Crystal record: Y3InAs2Br6 (Fmmm)

This crystal was derived from Y2AsBr3 (P4/mmm; itself a randomly generated crystal) by replacing 25% of the Y by In in an ordered pattern.

How was it computed?
PBEsol: plane-wave DFT (VASP), gave the structure
MACE-MPA-0: machine-learned potential, relaxed for itself

Computing times, on virtual CPUs of a shared server
Method | k-points | One run
PBEsol (VASP) | 5×5×5 | 3.1 min on 4 CPUs
MACE-MPA-0 | n/a | under 1 s on 1 CPU
One run is the wall time to compute the 12-atom cell from scratch, at fixed geometry with those k-points, plus any analysis of its bands, orbitals and charges, which differs between methods.

A machine-learned potential finds that this structure, once disturbed, distorts and gains at least 142 meV per atom. The density of states is a broadened average over interpolated bands, and can be 20% or more from the value at the Fermi level itself. The formation energy's elemental references include the Br2 molecule.

Where are the atoms?
The crystal is orthorhombic (Fmmm). Its primitive cell in POSCAR format:
Y3InAs2Br6
1.0
-5.5394 0 5.5511
5.5394 0 5.5511
0 5.8442 5.5511
As Br In Y
2 6 1 3
Direct
0.5111 0.9889 0.5
0.9889 0.5111 0.5
0.0078 0.0078 0.5
0.4922 0.4922 0.5
0 0.5 0
0.5 0 0
0.0092 0.0092 0.9816
0.4908 0.4908 0.0184
0.75 0.75 0.5
0.25 0.25 0.5
0.75 0.25 0
0.25 0.75 0

What does the calculation predict?
Method | Formation energy (eV/atom) | Volume per atom (Å³) | Density of states within 0.4 eV of E_F (states/eV per atom)
PBEsol | −1.273 | 29.95 | 0.38
MACE-MPA-0 | −1.349 | 31.71 | n/a

It has no band gap in PBEsol, and the states at the Fermi level are mainly As p and Y d.

What is known of its stability?
At 0 K, MACE-MPA-0 finds it unstable, with imaginary vibration at the zone centre (down to 30i cm⁻¹).